Relaxed crystal structures

Th3AlC (Pm-3m), relaxed in r2SCAN:
{"group": "Pm-3m", "cell": {"a": 5.05}, "sites": [["Al", "1a", 0, 0, 0], ["Th", "3c", 0, 0.5, 0.5], ["C", "1b", 0.5, 0.5, 0.5]]}

ThTc3C (Pm-3m), relaxed in PBEsol:
{"group": "Pm-3m", "cell": {"a": 4.209}, "sites": [["Th", "1a", 0, 0, 0], ["Tc", "3c", 0, 0.5, 0.5], ["C", "1b", 0.5, 0.5, 0.5]]}

Hf3InC (Pm-3m), relaxed in PBEsol:
{"group": "Pm-3m", "cell": {"a": 4.468}, "sites": [["In", "1a", 0, 0, 0], ["Hf", "3c", 0, 0.5, 0.5], ["C", "1b", 0.5, 0.5, 0.5]]}

YIr3C (Pm-3m), relaxed in PBEsol:
{"group": "Pm-3m", "cell": {"a": 4.163}, "sites": [["Y", "1a", 0, 0, 0], ["Ir", "3c", 0, 0.5, 0.5], ["C", "1b", 0.5, 0.5, 0.5]]}
